Relaxed crystal structures

GeRuS (Pmn21), relaxed in r2SCAN+rVV10:
{"group": "Pmn2_1", "cell": {"a": 2.956, "b": 5.301, "c": 6.045}, "sites": [["Ru", "2a", 0, 0.7247, 0], ["Ge", "2a", 0, 0.9204, 0.3596], ["S", "2a", 0, 0.5772, 0.6227]]}

PtGeS (Pmn21), relaxed in r2SCAN+rVV10:
{"group": "Pmn2_1", "cell": {"a": 3.697, "b": 4.839, "c": 5.865}, "sites": [["Pt", "2a", 0, 0.7505, 0], ["Ge", "2a", 0, 0.9505, 0.3805], ["S", "2a", 0, 0.5637, 0.6171]]}

Ge2IrReS2 (Pm), relaxed in r2SCAN+rVV10:
{"group": "Pm", "cell": {"a": 5.366, "b": 2.988, "c": 6.056, "beta": 90.35}, "sites": [["Re", "1a", 0.7237, 0, 0], ["Ir", "1b", 0.2725, 0.5, 0.505], ["Ge", "1a", 0.9299, 0, 0.3632], ["Ge", "1b", 0.0798, 0.5, 0.8657], ["S", "1a", 0.5905, 0, 0.6384], ["S", "1b", 0.4221, 0.5, 0.1209]]}

GeIrS (P21/c), relaxed in r2SCAN+rVV10:
{"group": "P2_1/c", "cell": {"a": 5.939, "b": 5.937, "c": 5.99, "beta": 110.95}, "sites": [["Ir", "4e", 0.2837, 0.0045, 0.2997], ["S", "4e", 0.3417, 0.3758, 0.1905], ["Ge", "4e", 0.1456, 0.6306, 0.3772]]}

PtGeIrAsS2 (Pc), relaxed in r2SCAN+rVV10:
{"group": "Pc", "cell": {"a": 5.858, "b": 5.836, "c": 5.818, "beta": 90.82}, "sites": [["Ir", "2a", 0.25, 0.7491, 0], ["Pt", "2a", 0.7436, 0.7485, 0.4996], ["Ge", "2a", 0.8685, 0.364, 0.6129], ["As", "2a", 0.1333, 0.1331, 0.1166], ["S", "2a", 0.6287, 0.1397, 0.3904], ["S", "2a", 0.3576, 0.3667, 0.8849]]}

PtGeIrAsS2 (Pca21), relaxed in r2SCAN+rVV10:
{"group": "Pca2_1", "cell": {"a": 5.831, "b": 11.724, "c": 5.818}, "sites": [["Pt", "4a", 0.002, 0.1272, 0], ["Ge", "4a", 0.6135, 0.9347, 0.6143], ["S", "4a", 0.3903, 0.8145, 0.391], ["Ir", "4a", -0.0018, 0.6251, -0.0028], ["As", "4a", 0.6169, 0.4331, 0.6131], ["S", "4a", 0.3839, 0.3215, 0.3817]]}
